Relaxed crystal structures

Sc2CoAl4Ge2 (I4/mmm), relaxed in r2SCAN:
{"group": "I4/mmm", "cell": {"a": 4.013, "c": 18.772}, "sites": [["Sc", "4e", 0, 0, 0.1841], ["Co", "2a", 0, 0, 0], ["Al", "8g", 0, 0.5, 0.0684], ["Ge", "4e", 0, 0, 0.3306]]}

ScPt2Ge (Cmcm), relaxed in r2SCAN:
{"group": "Cmcm", "cell": {"a": 3.649, "b": 10.272, "c": 7.103}, "sites": [["Sc", "4c", 0, 0.0388, 0.25], ["Ge", "4c", 0, 0.7596, 0.25], ["Pt", "8f", 0, 0.369, 0.0496]]}

Sc2Pt3Ge2 (Pbam), relaxed in r2SCAN:
{"group": "Pbam", "cell": {"a": 6.473, "b": 8.901, "c": 4.077}, "sites": [["Sc", "4g", 0.3936, 0.1657, 0], ["Pt", "2a", 0, 0, 0], ["Pt", "4h", 0.3138, 0.9197, 0.5], ["Ge", "4h", 0.0763, 0.1545, 0.5]]}

Sc2IrPt2Ge2 (Pbam), no spin, relaxed in r2SCAN:
{"group": "Pbam", "cell": {"a": 6.491, "b": 8.732, "c": 4.108}, "sites": [["Sc", "4g", 0.3875, 0.1632, 0], ["Ir", "2a", 0, 0, 0], ["Pt", "4h", 0.3143, 0.9217, 0.5], ["Ge", "4h", 0.0688, 0.1544, 0.5]]}

Pt6Ge (P4/mmm), no spin, relaxed in r2SCAN:
{"group": "P4/mmm", "cell": {"a": 3.91, "c": 7.279}, "sites": [["Pt", "1c", 0.5, 0.5, 0], ["Pt", "1a", 0, 0, 0], ["Pt", "4i", 0, 0.5, 0.283], ["Ge", "1b", 0, 0, 0.5]]}

ScPt2Ge (Pnma), relaxed in r2SCAN:
{"group": "Pnma", "cell": {"a": 7.034, "b": 7.038, "c": 5.438}, "sites": [["Sc", "4c", 0.0274, 0.25, 0.1428], ["Pt", "8d", 0.1987, 0.0489, 0.5746], ["Ge", "4c", 0.3898, 0.25, 0.8636]]}

ScPd2Ge (Pnma), relaxed in r2SCAN:
{"group": "Pnma", "cell": {"a": 7.071, "b": 7.088, "c": 5.349}, "sites": [["Sc", "4c", 0.0279, 0.25, 0.1405], ["Pd", "8d", 0.1869, 0.0516, 0.5864], ["Ge", "4c", 0.3833, 0.25, 0.8649]]}

ScPt4AuGe (P4/mmm), no spin, relaxed in r2SCAN:
{"group": "P4/mmm", "cell": {"a": 4.048, "c": 7.015}, "sites": [["Sc", "1c", 0.5, 0.5, 0], ["Au", "1a", 0, 0, 0], ["Pt", "4i", 0, 0.5, 0.2834], ["Ge", "1b", 0, 0, 0.5]]}

ScPd4AuGe (P4/mmm), relaxed in r2SCAN:
{"group": "P4/mmm", "cell": {"a": 4.046, "c": 6.973}, "sites": [["Sc", "1c", 0.5, 0.5, 0], ["Au", "1a", 0, 0, 0], ["Pd", "4i", 0, 0.5, 0.2859], ["Ge", "1b", 0, 0, 0.5]]}

ScPt4AgGe (P4/mmm), no spin, relaxed in r2SCAN:
{"group": "P4/mmm", "cell": {"a": 4.049, "c": 6.998}, "sites": [["Sc", "1c", 0.5, 0.5, 0], ["Ag", "1a", 0, 0, 0], ["Pt", "4i", 0, 0.5, 0.2819], ["Ge", "1b", 0, 0, 0.5]]}

ScPt4AuGe (P4/mmm), relaxed in r2SCAN:
{"group": "P4/mmm", "cell": {"a": 4.048, "c": 7.015}, "sites": [["Sc", "1c", 0.5, 0.5, 0], ["Au", "1a", 0, 0, 0], ["Pt", "4i", 0, 0.5, 0.2834], ["Ge", "1b", 0, 0, 0.5]]}
